Relaxed point defects in C (Fd-3m)

Each is one defect in a periodic cell, named by the atoms that it adds and removes. Nearby atoms may have rearranged, and its site needn't be the most stable one. Unless it was free, the lattice is the bulk crystal's, which may come from another functional.

Cd in place of one C atom (C127Cd, charge -2), loosely relaxed in r2SCAN:
128
Lattice="7.1207 -7.1207 0 7.1207 0 7.1207 0 -7.1207 7.1207" pbc="T T T"
C 4.868 -3.978 1.321
C 3.144 -2.254 1.322
C 6.469 -5.582 1.539
C 1.543 -0.655 1.543
C 3.995 -4.894 2.226
C 2.227 -3.125 2.227
C 7.599 -8.493 2.261
C 5.747 -6.643 2.261
C 6.681 -7.561 3.117
C 4.868 -5.797 3.142
C 8.455 -5.789 3.116
C 3.114 -4.009 3.11
C 6.687 -3.976 3.142
C 1.325 -2.254 3.142
C 4.899 -2.223 3.111
C 3.145 -0.435 3.141
C 7.576 -10.237 4.004
C 5.789 -8.453 4.003
C 9.347 -8.459 4.012
C 4.003 -6.668 4.002
C 7.566 -6.674 4.007
C 2.227 -4.892 3.994
C 5.782 -4.894 4.012
C 4.004 -3.116 4.003
C 6.678 -9.348 4.891
C 4.895 -7.566 4.89
C 8.457 -7.566 4.897
C 3.143 -5.797 4.866
C 6.675 -5.786 4.898
C 10.239 -5.786 4.891
C 1.325 -3.978 4.866
C 4.9 -4.008 4.896
C 8.458 -4.004 4.892
C 6.687 -2.254 4.865
C 3.113 -2.223 4.896
C 4.868 -0.434 4.865
C 7.598 -11.98 5.747
C 2.262 -6.641 5.745
C 5.789 -10.236 5.786
C 9.347 -10.227 5.781
C 4.006 -8.453 5.786
C 7.563 -8.456 5.783
C 11.115 -8.459 5.78
C 5.784 -6.678 5.784
C 9.345 -6.674 5.783
C 4.014 -4.893 5.78
C 7.567 -4.896 5.783
C 5.782 -3.125 5.781
C 1.543 -5.576 6.463
C 6.468 -0.651 6.467
C 6.68 -11.123 6.678
C 4.895 -9.348 6.673
C 8.457 -9.342 6.673
C 3.121 -7.563 6.676
C 6.677 -7.566 6.674
C 10.232 -7.567 6.673
C 4.9 -5.785 6.673
C 8.457 -5.786 6.673
C 12.013 -5.789 6.677
C 3.144 -3.978 6.684
C 6.676 -4.01 6.672
C 10.239 -4.004 6.674
C 4.868 -2.254 6.684
C 8.455 -2.229 6.677
C 9.384 -11.977 7.528
C 12.867 -8.494 7.53
Cd 7.574 -13.797 7.563
C 5.747 -11.979 7.597
C 4.005 -10.238 7.571
C 7.565 -10.233 7.564
C 11.125 -10.235 7.556
C 2.264 -8.495 7.6
C 5.785 -8.456 7.562
C 9.345 -8.456 7.565
C 4.009 -6.677 7.563
C 7.565 -6.676 7.564
C 11.122 -6.676 7.563
C 5.785 -4.896 7.565
C 9.345 -4.896 7.562
C 7.565 -3.12 7.563
C 12.014 -7.563 8.45
C 6.681 -2.229 8.449
C 8.454 -11.123 8.451
C 6.676 -9.341 8.454
C 10.239 -9.348 8.454
C 4.9 -7.567 8.455
C 8.457 -7.566 8.454
C 3.121 -5.788 8.45
C 6.677 -5.785 8.454
C 10.232 -5.785 8.454
C 4.895 -4.003 8.453
C 8.458 -4.009 8.454
C 11.127 -12.02 9.341
C 5.781 -10.227 9.346
C 9.343 -10.236 9.34
C 12.91 -10.236 9.34
C 4.013 -8.46 9.346
C 7.567 -8.455 9.344
C 11.126 -8.453 9.34
C 5.785 -6.674 9.343
C 9.345 -6.677 9.344
C 7.564 -4.896 9.343
C 9.385 -13.833 9.382
C 7.529 -11.976 9.385
C 10.236 -11.128 10.232
C 8.458 -9.347 10.235
C 12.02 -9.345 10.232
C 6.675 -7.567 10.23
C 10.239 -7.566 10.235
C 4.896 -5.786 10.236
C 8.458 -5.785 10.23
C 6.678 -4.003 10.235
C 11.125 -13.804 11.125
C 9.342 -12.02 11.124
C 12.909 -12.019 11.123
C 7.561 -10.236 11.124
C 11.126 -10.237 11.124
C 5.781 -8.458 11.115
C 9.343 -8.453 11.123
C 7.565 -6.676 11.12
C 12.02 -11.128 12.016
C 10.237 -9.345 12.015
C 8.454 -7.563 12.009
C 6.68 -5.79 12.01
C 12.868 -13.829 12.867
C 11.125 -12.02 12.907
C 9.342 -10.236 12.908
C 7.53 -8.496 12.863

Cd in place of one C atom (C127Cd, atomic moments summing to 1.5 μB), loosely relaxed in r2SCAN:
128
Lattice="7.1207 -7.1207 0 7.1207 0 7.1207 0 -7.1207 7.1207" pbc="T T T"
C 4.87 -3.979 1.331
C 3.146 -2.256 1.332
C 6.46 -5.578 1.545
C 1.524 -0.669 1.562
C 3.997 -4.894 2.227
C 2.227 -3.126 2.228
C 7.592 -8.51 2.28
C 5.751 -6.663 2.262
C 6.681 -7.571 3.128
C 4.871 -5.79 3.141
C 8.458 -5.793 3.125
C 3.115 -4.007 3.11
C 6.677 -3.98 3.141
C 4.899 -2.225 3.111
C 3.146 -0.443 3.145
C 1.33 -2.262 3.151
C 7.569 -10.236 4.003
C 5.783 -8.457 4.009
C 9.35 -8.462 4.016
C 4.007 -6.674 4
C 7.565 -6.678 4.012
C 2.229 -4.89 3.99
C 5.782 -4.894 4.015
C 4.005 -3.116 4.003
C 6.678 -9.346 4.894
C 4.895 -7.565 4.896
C 8.458 -7.569 4.899
C 3.146 -5.788 4.861
C 6.676 -5.786 4.898
C 10.237 -5.788 4.895
C 1.33 -3.969 4.855
C 4.899 -4.006 4.895
C 8.457 -4.007 4.895
C 6.677 -2.251 4.865
C 3.115 -2.224 4.896
C 4.871 -0.441 4.865
C 7.592 -11.963 5.727
C 2.261 -6.644 5.738
C 5.785 -10.232 5.784
C 9.348 -10.226 5.778
C 4.002 -8.454 5.785
C 7.564 -8.455 5.786
C 11.117 -8.458 5.78
C 5.784 -6.676 5.786
C 9.344 -6.676 5.785
C 4.014 -4.892 5.778
C 7.565 -4.898 5.786
C 5.783 -3.125 5.781
C 1.524 -5.562 6.444
C 6.461 -0.652 6.463
C 6.682 -11.116 6.669
C 4.895 -9.344 6.674
C 8.458 -9.341 6.671
C 3.118 -7.561 6.678
C 6.676 -7.565 6.674
C 10.234 -7.567 6.673
C 4.897 -5.785 6.673
C 8.457 -5.787 6.674
C 12.009 -5.788 6.675
C 3.146 -3.975 6.675
C 6.676 -4.01 6.674
C 10.237 -4.006 6.675
C 4.871 -2.251 6.675
C 8.456 -2.234 6.681
C 9.381 -11.974 7.531
Cd 7.607 -13.796 7.565
C 5.752 -11.981 7.577
C 4.007 -10.239 7.565
C 7.564 -10.229 7.561
C 11.128 -10.233 7.562
C 2.261 -8.498 7.596
C 5.785 -8.454 7.563
C 9.344 -8.455 7.563
C 12.873 -8.491 7.55
C 4.006 -6.676 7.563
C 7.564 -6.676 7.563
C 11.121 -6.676 7.563
C 5.785 -4.898 7.564
C 9.344 -4.898 7.563
C 7.565 -3.123 7.566
C 8.456 -11.118 8.446
C 3.118 -5.791 8.449
C 6.676 -9.342 8.453
C 10.237 -9.345 8.452
C 4.898 -7.567 8.454
C 8.457 -7.565 8.452
C 12.009 -7.564 8.452
C 6.676 -5.786 8.453
C 10.234 -5.785 8.454
C 4.895 -4.008 8.453
C 8.458 -4.011 8.455
C 6.683 -2.236 8.458
C 11.123 -12.019 9.341
C 5.783 -10.227 9.346
C 9.344 -10.234 9.341
C 12.905 -10.24 9.342
C 4.015 -8.46 9.349
C 7.565 -8.454 9.341
C 11.123 -8.457 9.344
C 5.784 -6.676 9.341
C 9.344 -6.676 9.341
C 7.564 -4.897 9.341
C 9.382 -13.829 9.389
C 7.553 -11.983 9.38
C 10.235 -11.127 10.232
C 8.457 -9.345 10.231
C 12.018 -9.347 10.233
C 6.676 -7.566 10.228
C 10.237 -7.564 10.232
C 4.895 -5.787 10.231
C 8.458 -5.784 10.227
C 6.678 -4.005 10.233
C 11.128 -13.799 11.126
C 9.345 -12.018 11.127
C 12.904 -12.016 11.118
C 7.568 -10.236 11.124
C 11.124 -10.236 11.124
C 5.781 -8.458 11.112
C 9.345 -8.455 11.12
C 7.565 -6.674 11.115
C 12.018 -11.126 12.014
C 10.235 -9.345 12.015
C 8.457 -7.559 12.001
C 6.681 -5.781 11.999
C 12.872 -13.81 12.866
C 11.123 -12.016 12.903
C 9.344 -10.238 12.907
C 7.554 -8.489 12.868

Cd in place of one C atom (C127Cd, charge +2, atomic moments summing to 1.5 μB), loosely relaxed in r2SCAN:
128
Lattice="7.1207 -7.1207 0 7.1207 0 7.1207 0 -7.1207 7.1207" pbc="T T T"
C 4.859 -3.974 1.342
C 3.148 -2.257 1.341
C 6.452 -5.582 1.537
C 1.566 -0.679 1.568
C 3.991 -4.892 2.227
C 2.228 -3.128 2.228
C 7.583 -8.499 2.266
C 5.748 -6.663 2.258
C 6.681 -7.563 3.125
C 4.86 -5.778 3.145
C 8.457 -5.793 3.125
C 3.112 -4.006 3.113
C 6.654 -3.98 3.139
C 1.337 -2.259 3.147
C 4.895 -2.225 3.113
C 3.149 -0.453 3.145
C 7.565 -10.236 4.003
C 5.785 -8.457 4.004
C 9.348 -8.46 4.015
C 4.005 -6.679 4.001
C 7.566 -6.677 4.011
C 2.227 -4.891 3.991
C 5.78 -4.896 4.015
C 4.005 -3.116 4.003
C 6.677 -9.345 4.894
C 4.899 -7.566 4.893
C 8.456 -7.567 4.9
C 3.148 -5.779 4.861
C 6.676 -5.786 4.899
C 10.233 -5.786 4.894
C 1.336 -3.973 4.86
C 4.895 -4.007 4.894
C 8.455 -4.007 4.895
C 6.654 -2.251 4.867
C 3.111 -2.225 4.893
C 4.86 -0.453 4.861
C 7.582 -11.974 5.74
C 2.271 -6.661 5.741
C 5.785 -10.235 5.781
C 9.348 -10.224 5.779
C 4.01 -8.457 5.781
C 7.564 -8.455 5.785
C 11.112 -8.46 5.779
C 5.787 -6.677 5.785
C 9.343 -6.675 5.785
C 4.019 -4.892 5.779
C 7.565 -4.897 5.785
C 5.78 -3.127 5.783
C 1.566 -5.552 6.438
C 6.451 -0.649 6.47
C 6.681 -11.114 6.675
C 4.899 -9.346 6.672
C 8.457 -9.34 6.672
C 3.133 -7.564 6.675
C 6.677 -7.565 6.674
C 10.227 -7.567 6.673
C 4.904 -5.785 6.673
C 8.455 -5.787 6.674
C 11.998 -5.789 6.676
C 3.148 -3.974 6.665
C 6.676 -4.011 6.674
C 10.234 -4.006 6.673
C 4.86 -2.257 6.664
C 8.456 -2.237 6.681
Cd 7.598 -13.796 7.564
C 5.748 -11.982 7.575
C 9.391 -11.975 7.551
C 4.005 -10.238 7.558
C 7.565 -10.228 7.562
C 11.126 -10.234 7.568
C 2.271 -8.498 7.577
C 5.786 -8.455 7.561
C 9.343 -8.455 7.565
C 12.868 -8.49 7.552
C 4.016 -6.676 7.563
C 7.565 -6.676 7.563
C 11.114 -6.676 7.563
C 5.787 -4.896 7.565
C 9.343 -4.897 7.562
C 7.565 -3.124 7.565
C 8.456 -11.114 8.446
C 6.676 -9.341 8.453
C 10.234 -9.345 8.454
C 4.903 -7.567 8.454
C 8.455 -7.565 8.452
C 11.998 -7.562 8.451
C 3.133 -5.788 8.451
C 6.677 -5.786 8.453
C 10.227 -5.785 8.454
C 4.899 -4.005 8.454
C 8.457 -4.011 8.455
C 6.681 -2.237 8.451
C 11.131 -12.015 9.346
C 5.78 -10.225 9.344
C 9.345 -10.234 9.345
C 12.906 -10.237 9.345
C 4.02 -8.46 9.348
C 7.565 -8.455 9.342
C 11.121 -8.456 9.345
C 5.787 -6.675 9.342
C 9.343 -6.677 9.342
C 7.564 -4.897 9.342
C 9.392 -13.811 9.386
C 7.564 -11.996 9.364
C 10.235 -11.127 10.233
C 8.455 -9.344 10.232
C 12.016 -9.346 10.233
C 6.676 -7.566 10.228
C 10.233 -7.566 10.233
C 4.899 -5.786 10.234
C 8.457 -5.785 10.227
C 6.677 -4.007 10.233
C 11.126 -13.793 11.126
C 9.345 -12.016 11.126
C 12.905 -12.016 11.123
C 7.573 -10.236 11.124
C 11.124 -10.236 11.124
C 5.78 -8.457 11.112
C 9.345 -8.456 11.122
C 7.565 -6.674 11.115
C 12.016 -11.127 12.014
C 10.235 -9.345 12.015
C 8.455 -7.558 12.002
C 6.681 -5.789 12.002
C 12.868 -13.809 12.869
C 11.12 -12.016 12.902
C 9.345 -10.238 12.903
C 7.564 -8.476 12.884

Cd in place of one C atom (C127Cd, charge +4), loosely relaxed in r2SCAN:
128
Lattice="7.1207 -7.1207 0 7.1207 0 7.1207 0 -7.1207 7.1207" pbc="T T T"
C 4.865 -3.968 1.361
C 3.152 -2.257 1.367
C 6.453 -5.548 1.574
C 1.574 -0.671 1.57
C 3.995 -4.888 2.234
C 2.231 -3.125 2.236
C 7.58 -8.481 2.261
C 5.76 -6.664 2.262
C 6.687 -7.557 3.141
C 8.457 -5.786 3.14
C 3.119 -4.001 3.12
C 4.899 -2.221 3.119
C 4.864 -5.763 3.155
C 6.652 -3.967 3.154
C 1.355 -2.257 3.155
C 3.151 -0.469 3.153
C 7.565 -10.232 4.01
C 5.787 -8.454 4.012
C 9.351 -8.458 4.022
C 4.006 -6.681 4.011
C 7.57 -6.671 4.022
C 2.23 -4.886 3.996
C 5.784 -4.889 4.024
C 4.01 -3.111 4.01
C 6.681 -9.34 4.901
C 4.902 -7.561 4.902
C 8.46 -7.562 4.909
C 3.149 -5.756 4.866
C 6.679 -5.782 4.909
C 10.238 -5.783 4.902
C 1.354 -3.967 4.864
C 4.899 -4.003 4.899
C 8.46 -4.004 4.902
C 6.652 -2.256 4.864
C 3.118 -2.222 4.899
C 4.864 -0.461 4.863
C 7.579 -11.984 5.759
C 5.787 -10.229 5.786
C 9.351 -10.22 5.783
C 4.012 -8.454 5.787
C 7.568 -8.451 5.791
C 11.115 -8.456 5.784
C 2.255 -6.672 5.765
C 5.791 -6.673 5.791
C 9.347 -6.67 5.791
C 4.022 -4.889 5.785
C 7.57 -4.894 5.791
C 5.784 -3.127 5.786
C 1.572 -5.554 6.449
C 6.455 -0.673 6.445
C 6.687 -11.101 6.684
C 4.902 -9.339 6.68
C 8.46 -9.333 6.679
C 3.14 -7.557 6.685
C 6.68 -7.561 6.681
C 10.23 -7.563 6.678
C 4.907 -5.782 6.679
C 8.458 -5.783 6.683
C 12.001 -5.788 6.684
C 3.152 -3.967 6.651
C 6.679 -4.011 6.679
C 10.238 -4.004 6.679
C 4.865 -2.256 6.656
C 8.455 -2.242 6.684
Cd 7.557 -13.791 7.57
C 5.762 -11.981 7.573
C 9.377 -11.988 7.568
C 4.007 -10.231 7.559
C 7.57 -10.219 7.57
C 11.127 -10.233 7.579
C 2.256 -8.475 7.57
C 5.791 -8.451 7.568
C 12.881 -8.483 7.564
C 9.347 -8.45 7.571
C 4.022 -6.671 7.57
C 7.568 -6.672 7.569
C 11.118 -6.673 7.568
C 5.791 -4.893 7.571
C 9.349 -4.892 7.569
C 7.569 -3.124 7.569
C 8.456 -11.101 8.455
C 6.679 -9.333 8.46
C 10.238 -9.338 8.459
C 4.908 -7.562 8.46
C 8.458 -7.558 8.458
C 12.001 -7.555 8.454
C 3.138 -5.786 8.455
C 6.681 -5.782 8.458
C 10.231 -5.782 8.459
C 4.902 -4.004 8.459
C 8.46 -4.01 8.459
C 6.687 -2.24 8.455
C 7.571 -8.45 9.347
C 5.791 -6.67 9.347
C 9.348 -6.672 9.348
C 7.569 -4.892 9.349
C 9.377 -13.794 9.375
C 7.569 -11.98 9.381
C 11.134 -12.01 9.351
C 5.784 -10.218 9.352
C 9.352 -10.227 9.351
C 12.909 -10.235 9.351
C 4.022 -8.456 9.353
C 11.127 -8.453 9.351
C 10.24 -11.123 10.238
C 8.46 -9.339 10.237
C 12.021 -9.342 10.239
C 6.679 -7.562 10.229
C 10.238 -7.561 10.238
C 4.902 -5.783 10.236
C 8.459 -5.782 10.23
C 6.68 -4.003 10.238
C 11.127 -13.783 11.128
C 9.352 -12.01 11.134
C 12.908 -12.01 11.126
C 7.583 -10.232 11.13
C 11.13 -10.232 11.129
C 5.784 -8.455 11.115
C 9.351 -8.454 11.126
C 7.568 -6.673 11.116
C 12.021 -11.123 12.019
C 10.24 -9.342 12.02
C 8.456 -7.557 11.998
C 6.686 -5.786 11.999
C 12.88 -13.8 12.876
C 11.127 -12.011 12.908
C 9.351 -10.235 12.908
C 7.569 -8.482 12.879

Cd in place of one C atom (C127Cd, charge -1, atomic moments summing to 0.8 μB), loosely relaxed in r2SCAN:
128
Lattice="7.1207 -7.1207 0 7.1207 0 7.1207 0 -7.1207 7.1207" pbc="T T T"
C 4.866 -3.978 1.326
C 3.149 -2.256 1.327
C 6.448 -5.596 1.529
C 1.545 -0.656 1.552
C 3.993 -4.893 2.226
C 2.228 -3.125 2.227
C 7.602 -8.498 2.269
C 5.74 -6.655 2.262
C 6.681 -7.567 3.118
C 4.866 -5.795 3.141
C 8.459 -5.795 3.116
C 3.113 -4.008 3.111
C 6.678 -3.985 3.134
C 1.328 -2.257 3.146
C 4.899 -2.224 3.111
C 3.15 -0.437 3.146
C 7.573 -10.237 4.003
C 5.787 -8.455 4.004
C 9.35 -8.46 4.013
C 4.007 -6.672 4
C 7.566 -6.677 4.006
C 2.229 -4.892 3.994
C 5.781 -4.895 4.011
C 4.005 -3.116 4.003
C 6.678 -9.347 4.892
C 4.897 -7.566 4.892
C 8.458 -7.568 4.896
C 3.15 -5.795 4.861
C 6.677 -5.786 4.896
C 10.235 -5.786 4.892
C 1.328 -3.974 4.861
C 4.899 -4.008 4.895
C 8.456 -4.005 4.893
C 3.113 -2.224 4.895
C 6.678 -2.246 4.872
C 4.866 -0.436 4.865
C 7.601 -11.975 5.738
C 2.272 -6.638 5.739
C 5.787 -10.236 5.784
C 9.349 -10.228 5.779
C 4.008 -8.453 5.786
C 7.565 -8.456 5.784
C 11.114 -8.459 5.78
C 5.786 -6.676 5.784
C 9.342 -6.675 5.784
C 4.016 -4.892 5.779
C 7.565 -4.896 5.784
C 5.781 -3.123 5.782
C 1.545 -5.575 6.455
C 6.447 -0.634 6.477
C 6.683 -11.123 6.672
C 4.898 -9.347 6.673
C 8.458 -9.344 6.672
C 3.124 -7.563 6.675
C 6.677 -7.567 6.673
C 10.231 -7.567 6.673
C 4.901 -5.785 6.673
C 8.455 -5.786 6.673
C 12.003 -5.786 6.673
C 3.149 -3.975 6.68
C 6.677 -4.007 6.674
C 10.235 -4.004 6.673
C 4.866 -2.253 6.681
C 8.458 -2.226 6.683
C 9.393 -11.975 7.527
C 12.861 -8.492 7.544
Cd 7.589 -13.796 7.564
C 5.74 -11.98 7.582
C 4.007 -10.239 7.566
C 7.566 -10.235 7.562
C 11.127 -10.233 7.561
C 2.272 -8.497 7.601
C 5.786 -8.456 7.563
C 9.343 -8.456 7.564
C 4.01 -6.676 7.564
C 7.564 -6.676 7.563
C 11.116 -6.676 7.563
C 5.786 -4.896 7.564
C 9.342 -4.896 7.562
C 7.566 -3.116 7.565
C 8.458 -11.126 8.444
C 6.677 -9.345 8.453
C 10.235 -9.348 8.453
C 4.901 -7.567 8.454
C 8.456 -7.567 8.453
C 12.003 -7.565 8.454
C 3.124 -5.789 8.452
C 6.677 -5.785 8.454
C 10.231 -5.785 8.454
C 4.898 -4.004 8.454
C 8.458 -4.008 8.455
C 6.683 -2.228 8.455
C 11.128 -12.019 9.341
C 5.781 -10.228 9.344
C 9.342 -10.238 9.341
C 12.908 -10.236 9.343
C 4.016 -8.459 9.348
C 7.565 -8.456 9.343
C 11.12 -8.456 9.344
C 5.786 -6.675 9.343
C 9.342 -6.677 9.343
C 7.565 -4.896 9.343
C 9.394 -13.835 9.389
C 7.546 -11.995 9.369
C 10.235 -11.129 10.232
C 8.456 -9.347 10.234
C 12.017 -9.345 10.233
C 6.676 -7.566 10.231
C 10.236 -7.566 10.235
C 4.897 -5.785 10.234
C 8.457 -5.784 10.23
C 6.678 -4.005 10.234
C 11.128 -13.801 11.128
C 9.342 -12.019 11.124
C 12.908 -12.018 11.122
C 7.563 -10.236 11.124
C 11.123 -10.236 11.123
C 5.78 -8.457 11.115
C 9.342 -8.453 11.124
C 7.565 -6.675 11.121
C 12.017 -11.127 12.014
C 10.235 -9.344 12.016
C 8.459 -7.557 12.011
C 6.681 -5.785 12.008
C 12.861 -13.817 12.865
C 11.12 -12.017 12.904
C 9.342 -10.235 12.906
C 7.545 -8.477 12.879

Cd in place of one C atom (C279Cd, charge +1, atomic moments summing to 2.3 μB), relaxed in r2SCAN:
280
Lattice="0 -7.1207 10.681 -7.1207 -10.681 0 10.681 0 -7.1207" pbc="T T T"
Cd 4.005 -10.238 -6.675
C 9.298 -1.384 -6.694
C 4.892 -7.549 -5.788
C 6.678 -5.78 -5.786
C 8.452 -4.009 -5.785
C 8.44 -0.444 -5.788
C 2.89 -9.121 -5.561
C 5.785 -6.67 -4.894
C 7.565 -4.895 -4.893
C 5.782 -3.115 -4.894
C 9.345 -3.12 -4.894
C 7.561 -1.337 -4.895
C 2.177 -10.218 -4.848
C 3.986 -8.407 -4.849
C 3.117 -11.123 -3.99
C 1.291 -9.338 -3.96
C 4.891 -9.347 -3.992
C 6.673 -7.565 -4.007
C 3.107 -7.52 -3.961
C 4.894 -5.777 -4.001
C 6.676 -4.002 -4.006
C 4.894 -2.225 -4.004
C 8.456 -2.224 -4.006
C 6.672 -0.445 -4.002
C 2.224 -12.017 -3.111
C 0.423 -10.234 -3.092
C 4.004 -10.233 -3.106
C 5.784 -8.453 -3.113
C 2.214 -8.444 -3.093
C 0.444 -6.671 -3.112
C 4.002 -6.651 -3.094
C 7.564 -6.676 -3.117
C 2.226 -4.89 -3.109
C 5.786 -4.891 -3.115
C 4.006 -3.114 -3.113
C 7.566 -3.115 -3.116
C 5.786 -1.337 -3.115
C 3.115 -12.91 -2.221
C -2.22 -11.126 -2.227
C 1.331 -11.125 -2.218
C 4.897 -11.125 -2.221
C -0.455 -9.343 -2.212
C 3.11 -9.341 -2.217
C 1.329 -7.558 -2.212
C 4.889 -7.56 -2.223
C -0.444 -5.783 -2.224
C 3.115 -5.772 -2.211
C 6.673 -5.784 -2.228
C 1.336 -4.006 -2.225
C 4.896 -4.002 -2.222
C 8.456 -4.005 -2.228
C 3.116 -2.224 -2.223
C 6.678 -2.225 -2.225
C 2.223 -13.797 -1.336
C 0.445 -12.017 -1.331
C 4.005 -12.012 -1.339
C -1.337 -10.235 -1.329
C 2.222 -10.234 -1.331
C 5.785 -10.234 -1.334
C 0.441 -8.453 -1.327
C 4.002 -8.453 -1.332
C 7.56 -8.456 -1.341
C -3.095 -8.446 -1.342
C -1.329 -6.67 -1.334
C 2.223 -6.67 -1.327
C 5.779 -6.675 -1.341
C 0.447 -4.896 -1.334
C 4.006 -4.89 -1.328
C 7.566 -4.895 -1.34
C 2.228 -3.117 -1.333
C 5.791 -3.115 -1.336
C 4.011 -1.336 -1.335
C 3.115 -14.684 -0.451
C 4.896 -12.895 -0.457
C 6.661 -7.566 -0.458
C -3.962 -7.52 -0.451
C 8.452 -5.786 -0.454
C 1.335 -12.907 -0.443
C -3.989 -11.123 -0.442
C -0.444 -11.126 -0.442
C 3.113 -11.124 -0.446
C -2.22 -9.342 -0.442
C 1.333 -9.343 -0.441
C 4.89 -9.346 -0.446
C -0.444 -7.562 -0.44
C 3.113 -7.564 -0.442
C -2.214 -5.774 -0.446
C 1.335 -5.784 -0.439
C 4.895 -5.786 -0.444
C -0.444 -4.009 -0.446
C 3.121 -4.007 -0.439
C 6.678 -4.008 -0.446
C 1.335 -2.239 -0.441
C 4.904 -2.229 -0.444
C 0.447 -13.798 0.445
C 4.006 -13.774 0.422
C -1.329 -12.019 0.447
C 2.223 -12.013 0.444
C 5.785 -12.011 0.44
C -3.105 -10.236 0.448
C 0.445 -10.235 0.447
C 4.001 -10.235 0.444
C -1.332 -8.452 0.449
C 2.224 -8.455 0.447
C 5.777 -8.458 0.439
C -4.849 -8.408 0.427
C -3.093 -6.653 0.445
C 0.446 -6.674 0.449
C 4.005 -6.676 0.446
C 7.545 -6.679 0.42
C -1.33 -4.892 0.446
C 2.228 -4.898 0.449
C 5.791 -4.902 0.445
C 9.345 -4.896 0.439
C 0.448 -3.124 0.447
C 4.03 -3.136 0.449
C 2.274 -1.382 0.465
C 1.336 -14.688 1.335
C -3.959 -12.951 1.344
C -0.441 -12.908 1.337
C 3.114 -12.9 1.33
C -2.215 -11.128 1.339
C 1.335 -11.123 1.335
C 4.891 -11.125 1.332
C 6.663 -9.352 1.328
C -3.991 -9.347 1.334
C -0.443 -9.344 1.337
C 3.114 -9.345 1.335
C -2.22 -7.56 1.337
C 1.336 -7.565 1.337
C 4.892 -7.568 1.333
C 8.411 -7.574 1.289
C -0.444 -5.785 1.338
C 3.117 -5.789 1.338
C 6.674 -5.792 1.33
C 10.238 -5.788 1.318
C 1.339 -4.014 1.341
C 4.908 -4.019 1.336
C -0.442 -2.241 1.334
C -5.561 -11.351 1.561
C 4.023 -15.53 2.177
C -1.329 -13.802 2.225
C 2.224 -13.792 2.223
C -3.093 -12.026 2.235
C 0.446 -12.013 2.224
C 4.002 -12.013 2.222
C -1.33 -10.234 2.227
C 2.225 -10.235 2.225
C 5.778 -10.24 2.222
C -3.111 -8.454 2.227
C 0.447 -8.455 2.226
C 4.003 -8.457 2.225
C 7.544 -8.467 2.214
C -1.332 -6.675 2.227
C 2.226 -6.678 2.226
C 5.783 -6.68 2.222
C 9.299 -6.695 2.176
C 0.447 -4.9 2.229
C 4.011 -4.904 2.227
C 7.564 -4.898 2.222
C 2.237 -3.137 2.237
C -6.657 -12.064 2.274
C -4.848 -10.254 2.273
C 1.321 -16.47 3.115
C -0.446 -14.686 3.115
C 3.117 -14.671 3.116
C -2.213 -12.911 3.119
C 1.331 -12.9 3.114
C 4.893 -12.9 3.112
C -0.443 -11.125 3.116
C 3.114 -11.124 3.114
C 6.662 -11.136 3.113
C 8.41 -9.39 3.108
C -2.219 -9.345 3.119
C 1.336 -9.345 3.115
C 4.891 -9.348 3.113
C -0.443 -7.565 3.116
C 3.115 -7.567 3.115
C 6.667 -7.571 3.111
C -2.226 -5.787 3.115
C 1.337 -5.789 3.117
C 4.897 -5.791 3.115
C -0.444 -4.012 3.12
C 3.123 -4.018 3.121
C -5.778 -12.951 3.16
C -3.961 -11.133 3.159
C -1.336 -15.578 4.003
C 2.178 -15.529 4.022
C -3.11 -13.8 4.006
C 0.426 -13.777 4.004
C 4.003 -13.786 4.005
C -4.885 -12.025 4.025
C -1.334 -12.012 4.009
C 2.223 -12.011 4.004
C 5.779 -12.018 4.005
C 7.543 -10.258 4.004
C -3.095 -10.236 4.025
C 0.446 -10.235 4.004
C 4.004 -10.236 4.004
C -1.332 -8.455 4.004
C 2.226 -8.457 4.004
C 5.781 -8.46 4.004
C 0.447 -6.677 4.005
C 4.007 -6.68 4.005
C 7.557 -6.678 4.003
C -1.336 -4.899 4.005
C 2.229 -4.904 4.009
C 0.447 -3.139 4.028
C -0.449 -16.465 4.894
C -2.223 -14.687 4.894
C 1.292 -14.643 4.902
C -3.998 -12.911 4.903
C -0.454 -12.898 4.893
C 3.111 -12.896 4.898
C -2.216 -11.125 4.904
C 1.334 -11.124 4.894
C 4.893 -11.125 4.896
C 6.669 -9.35 4.895
C -4.005 -9.345 4.897
C -0.444 -9.346 4.893
C 3.116 -9.346 4.893
C -2.228 -7.567 4.891
C 1.337 -7.567 4.893
C 4.896 -7.568 4.894
C -0.445 -5.788 4.894
C 3.119 -5.79 4.894
C 1.338 -4.019 4.906
C -3.11 -15.578 5.78
C 0.426 -15.567 5.795
C -4.892 -13.797 5.785
C -1.339 -13.793 5.786
C 2.216 -13.775 5.795
C -3.112 -12.017 5.79
C 0.442 -12.016 5.781
C 4.004 -12.01 5.788
C -1.331 -10.24 5.785
C 2.227 -10.235 5.783
C 0.447 -8.458 5.781
C 4.006 -8.458 5.783
C -1.337 -6.677 5.78
C 2.229 -6.679 5.782
C 5.789 -6.676 5.781
C 0.446 -4.902 5.788
C -2.213 -16.466 6.665
C -3.999 -14.684 6.667
C -0.452 -14.679 6.68
C -2.226 -12.907 6.676
C 1.331 -12.895 6.681
C -4.007 -11.124 6.673
C -0.443 -11.135 6.667
C 3.114 -11.122 6.678
C -2.23 -9.35 6.664
C 1.336 -9.349 6.669
C -0.448 -7.57 6.665
C 3.12 -7.567 6.67
C 1.339 -5.788 6.67
C -3.092 -17.356 7.544
C -4.885 -15.569 7.546
C 0.445 -10.255 7.546
C -1.344 -8.466 7.544
C -1.334 -15.573 7.567
C -3.114 -13.795 7.564
C -1.335 -12.02 7.562
C -3.119 -10.237 7.561
C 2.227 -8.458 7.562
C 0.445 -6.679 7.556
C -3.96 -16.46 8.412
C -5.78 -14.643 8.41
C -4.003 -12.897 8.449
C -2.23 -11.134 8.449
C -0.452 -9.389 8.412
C 1.334 -7.564 8.441
C -2.216 -14.68 8.454
C -4.847 -17.338 9.299
C -4.888 -13.777 9.336
C -3.116 -12.016 9.342
C -1.344 -10.256 9.336
C 0.428 -8.503 9.299
C -5.561 -16.242 10.012
C -0.67 -7.792 10.011
